Relaxed structures: Sr4RuGaO8

One point defect at a time was put into Sr4RuGaO8: Sr vacancy (site 1 of 2); Sr vacancy (site 2 of 2); Sr interstitial. The perfect cell has 28 atoms. Its lattice was held, and the atoms relaxed.

Sr4RuGaO8 (Cmmm), spin-polarized, not the ground state, relaxed in r2SCAN+D3(BJ)-ATM:
{"group": "Cmmm", "cell": {"a": 5.513, "b": 12.447, "c": 5.512}, "sites": [["Ga", "2a", 0, 0, 0], ["O", "4i", 0, 0.1577, 0], ["O", "4j", 0, 0.3402, 0.5], ["O", "8o", 0.247, 0.5, 0.2537], ["Ru", "2c", 0, 0.5, 0.5], ["Sr", "4i", 0, 0.354, 0], ["Sr", "4j", 0, 0.1433, 0.5]]}

A neutral Sr vacancy (site 1 of 2) in Sr4RuGaO8 (Cmmm), 28-atom cell, spin-polarized, not the ground state, relaxed in r2SCAN:
27
Lattice="-2.7641 -6.2344 0 -5.5282 0 -5.5274 5.5282 0 -5.5274" pbc="T T T"
O -1.38 -6.234 -9.597
O -2.761 -1.947 -8.458
O 0.005 -4.248 -8.363
Sr 0.01 -1.799 -8.339
Ru -2.765 -0.031 -8.268
Sr -2.769 -4.4 -8.219
O -1.342 -6.187 -6.957
O -1.386 -0.066 -6.994
O 1.342 -6.136 -6.949
Ga -8.266 -6.231 -5.527
O -2.837 -4.461 -5.527
Sr -5.484 -4.421 -5.527
Sr -0.074 -4.381 -5.527
O 2.835 -4.304 -5.527
O 0.211 -1.975 -5.527
O -5.718 -1.901 -5.527
Sr 2.774 -1.82 -5.527
Ga -0.045 -0.118 -5.527
O -1.342 -6.187 -4.098
O 1.342 -6.136 -4.106
O -1.386 -0.066 -4.061
Sr -2.769 -4.4 -2.835
Ru -2.765 -0.031 -2.787
O 0.005 -4.248 -2.692
Sr 0.01 -1.799 -2.716
O -2.761 -1.947 -2.597
O -1.38 -6.234 -1.458

A neutral Sr vacancy (site 1 of 2) in Sr4RuGaO8 (Cmmm), 28-atom cell, spin-polarized, not the ground state, relaxed in PBEsol:
27
Lattice="-2.7551 -6.1844 0 -5.5101 0 -5.5102 5.5101 0 -5.5102" pbc="T T T"
O 1.379 -0.003 -9.561
O -2.755 -1.942 -8.443
O 0.006 -4.205 -8.345
Sr 0.012 -1.785 -8.32
Sr -2.761 -4.365 -8.192
Ru -2.755 -0.028 -8.246
O -1.381 -0.076 -6.981
O -1.336 -6.127 -6.935
O 1.335 -6.075 -6.926
Sr -5.466 -4.381 -5.51
O -2.84 -4.411 -5.51
Sr -0.073 -4.347 -5.51
O 2.836 -4.258 -5.51
O 0.219 -1.973 -5.51
O -5.709 -1.903 -5.51
Sr 2.767 -1.81 -5.51
Ga -0.043 -0.116 -5.51
Ga -5.484 0 -5.51
O -1.336 -6.127 -4.086
O 1.335 -6.075 -4.094
O -1.381 -0.076 -4.04
Sr -2.761 -4.365 -2.828
Ru -2.755 -0.028 -2.774
O 0.006 -4.205 -2.675
Sr 0.012 -1.785 -2.701
O -2.755 -1.942 -2.578
O 1.379 -0.003 -1.459

A neutral Sr vacancy (site 1 of 2) in Sr4RuGaO8 (Cmmm), 28-atom cell, spin-polarized, not the ground state, relaxed in r2SCAN+D3(BJ)-ATM:
27
Lattice="-2.7563 -6.2233 0 -5.5126 0 -5.5118 5.5126 0 -5.5118" pbc="T T T"
O 1.379 0 -9.572
O -2.752 -1.946 -8.431
O 0.004 -4.239 -8.337
Sr 0.009 -1.798 -8.313
Sr -2.761 -4.39 -8.196
Ru -2.757 -0.031 -8.244
O -1.382 -0.064 -6.971
O -1.341 -6.178 -6.936
O 1.34 -6.127 -6.928
Ga -8.243 -6.22 -5.512
Sr -5.466 -4.409 -5.512
O -2.825 -4.444 -5.512
Sr -0.075 -4.37 -5.512
O 2.825 -4.292 -5.512
O 0.207 -1.973 -5.512
O -5.7 -1.902 -5.512
Sr 2.766 -1.819 -5.512
Ga -0.043 -0.115 -5.512
O -1.341 -6.178 -4.087
O 1.34 -6.127 -4.095
O -1.382 -0.064 -4.053
Sr -2.761 -4.39 -2.828
Ru -2.757 -0.031 -2.779
O 0.004 -4.239 -2.687
Sr 0.009 -1.798 -2.71
O -2.752 -1.946 -2.593
O 1.379 0 -1.451

A neutral Sr vacancy (site 2 of 2) in Sr4RuGaO8 (Cmmm), 28-atom cell, spin-polarized, not the ground state, relaxed in r2SCAN:
27
Lattice="-2.7641 -6.2344 0 -5.5282 0 -5.5274 5.5282 0 -5.5274" pbc="T T T"
O -1.41 -0.099 -9.639
Sr -2.779 -4.465 -8.291
O -0.193 -4.277 -8.291
O -2.838 -1.974 -8.291
Sr 0.048 -1.798 -8.291
O -6.836 -6.23 -6.901
O 1.335 -6.176 -6.925
O -1.41 -0.099 -6.943
O 1.419 -0.046 -6.942
O -2.783 -4.298 -5.726
Sr -5.536 -4.411 -5.574
O -5.537 -1.934 -5.593
Sr 2.764 -1.867 -5.554
Ga -2.755 -6.193 -5.504
Sr -0.008 -4.411 -5.481
Sr -2.764 -1.867 -5.5
O -0.009 -1.934 -5.462
O 2.745 -4.298 -5.329
O -1.308 -6.23 -4.154
O -4.193 -6.176 -4.13
O -4.109 -0.046 -4.112
Ru -5.482 -6.179 -2.764
Ru -0.02 -6.225 -2.764
O 0.166 -4.296 -2.764
O -2.739 -1.84 -2.764
Sr -0.003 -1.737 -2.764
Ga -2.755 -6.193 -0.023

A neutral Sr vacancy (site 2 of 2) in Sr4RuGaO8 (Cmmm), 28-atom cell, spin-polarized, not the ground state, relaxed in PBEsol:
27
Lattice="-2.7551 -6.1844 0 -5.5101 0 -5.5102 5.5101 0 -5.5102" pbc="T T T"
O -1.408 -0.108 -9.603
Sr -2.769 -4.425 -8.265
O -0.197 -4.222 -8.265
O -2.843 -1.96 -8.265
Sr 0.041 -1.793 -8.265
O -6.813 -6.17 -6.884
O 1.311 -6.107 -6.884
O -1.408 -0.108 -6.928
O 1.413 -0.07 -6.924
O -2.756 -4.248 -5.728
O -5.519 -1.929 -5.582
Sr 2.759 -1.854 -5.55
Ga -2.753 -6.139 -5.485
Sr -5.522 -4.371 -5.546
Sr -0.012 -4.371 -5.474
Sr -2.751 -1.854 -5.47
O -0.009 -1.929 -5.438
O 2.755 -4.248 -5.293
O -1.303 -6.17 -4.137
O -4.199 -6.107 -4.136
O -4.098 -0.07 -4.096
Ru -0.021 -6.178 -2.755
Ru -5.477 -6.137 -2.755
O 0.174 -4.256 -2.755
O -2.665 -1.852 -2.755
Sr -0.013 -1.725 -2.755
Ga -2.753 -6.139 -0.025

A neutral Sr vacancy (site 2 of 2) in Sr4RuGaO8 (Cmmm), 28-atom cell, spin-polarized, not the ground state, relaxed in r2SCAN+D3(BJ)-ATM:
27
Lattice="-2.7563 -6.2233 0 -5.5126 0 -5.5118 5.5126 0 -5.5118" pbc="T T T"
O -1.405 -0.097 -9.613
Sr -2.772 -4.453 -8.268
O -0.189 -4.265 -8.268
O -2.829 -1.973 -8.268
Sr 0.047 -1.801 -8.268
O -6.821 -6.218 -6.881
O 1.335 -6.164 -6.904
O -1.405 -0.097 -6.923
O 1.414 -0.047 -6.922
O -2.771 -4.286 -5.708
Sr -5.521 -4.398 -5.557
O -5.522 -1.935 -5.575
Ga -2.748 -6.181 -5.49
Sr -0.009 -4.398 -5.467
Sr -2.756 -1.868 -5.483
Sr 2.757 -1.868 -5.541
O -0.009 -1.935 -5.449
O 2.741 -4.286 -5.315
O -4.178 -6.164 -4.12
O -1.308 -6.218 -4.142
O -4.098 -0.047 -4.101
Ru -5.466 -6.169 -2.756
Ru -0.023 -6.213 -2.756
O 0.162 -4.282 -2.756
O -2.727 -1.844 -2.756
Sr -0.006 -1.744 -2.756
Ga -2.748 -6.181 -0.022

A neutral Sr interstitial in Sr4RuGaO8 (Cmmm), 28-atom cell, spin-polarized, not the ground state, relaxed in r2SCAN:
{"group": "C2", "cell": {"a": 11.056, "b": 11.055, "c": 6.82, "beta": 113.91}, "sites": [["Ga", "2a", 0, 0.4951, 0], ["Ga", "2a", 0, 0.9988, 0], ["O", "4c", 0.0848, 0.5026, 0.3115], ["O", "4c", 0.1005, 0.0016, 0.3343], ["O", "4c", 0.1069, 0.8758, 0.9342], ["O", "4c", 0.12, 0.6259, 0.9701], ["O", "4c", 0.1213, 0.1226, 0.9918], ["O", "4c", 0.1258, 0.3763, 0.9975], ["O", "4c", 0.1726, 0.2534, 0.6889], ["O", "4c", 0.1803, 0.74, 0.6532], ["Ru", "4c", 0.2494, 0.7521, 0.9785], ["Sr", "2b", 0, 0.873, 0.5], ["Sr", "4c", 0.071, 0.246, 0.2868], ["Sr", "4c", 0.0963, 0.7345, 0.2556], ["Sr", "4c", 0.1776, 0.4997, 0.7015], ["Sr", "4c", 0.2059, 0.0239, 0.7418]]}

A neutral Sr interstitial in Sr4RuGaO8 (Cmmm), 28-atom cell, spin-polarized, not the ground state, relaxed in PBEsol:
{"group": "C2", "cell": {"a": 11.02, "b": 11.02, "c": 6.77, "beta": 114.01}, "sites": [["Ga", "2a", 0, 0.4951, 0], ["Ga", "2a", 0, 0.9986, 0], ["O", "4c", 0.0865, 0.503, 0.3153], ["O", "4c", 0.1003, 0.0018, 0.3344], ["O", "4c", 0.107, 0.875, 0.9328], ["O", "4c", 0.1188, 0.6255, 0.9684], ["O", "4c", 0.1215, 0.1235, 0.9919], ["O", "4c", 0.125, 0.3765, 0.9957], ["O", "4c", 0.1737, 0.2534, 0.6897], ["O", "4c", 0.1812, 0.7405, 0.6535], ["Ru", "4c", 0.2489, 0.7517, 0.9784], ["Sr", "2b", 0, 0.8726, 0.5], ["Sr", "4c", 0.0711, 0.247, 0.2863], ["Sr", "4c", 0.0963, 0.7334, 0.2559], ["Sr", "4c", 0.1783, 0.4996, 0.7032], ["Sr", "4c", 0.2067, 0.0237, 0.7427]]}

A neutral Sr interstitial in Sr4RuGaO8 (Cmmm), 28-atom cell, spin-polarized, not the ground state, relaxed in r2SCAN+D3(BJ)-ATM:
{"group": "C2", "cell": {"a": 11.025, "b": 11.024, "c": 6.806, "beta": 113.89}, "sites": [["Ga", "2a", 0, 0.4953, 0], ["Ga", "2a", 0, 0.9987, 0], ["O", "4c", 0.0846, 0.5024, 0.3121], ["O", "4c", 0.1008, 0.0018, 0.3348], ["O", "4c", 0.1066, 0.8759, 0.9336], ["O", "4c", 0.1198, 0.6258, 0.9702], ["O", "4c", 0.1212, 0.1225, 0.9914], ["O", "4c", 0.1258, 0.3764, 0.998], ["O", "4c", 0.1723, 0.2537, 0.6886], ["O", "4c", 0.1803, 0.7397, 0.6529], ["Ru", "4c", 0.2493, 0.7521, 0.9783], ["Sr", "2b", 0, 0.873, 0.5], ["Sr", "4c", 0.071, 0.2461, 0.2871], ["Sr", "4c", 0.0963, 0.7346, 0.256], ["Sr", "4c", 0.1774, 0.4995, 0.7016], ["Sr", "4c", 0.2058, 0.0239, 0.7411]]}
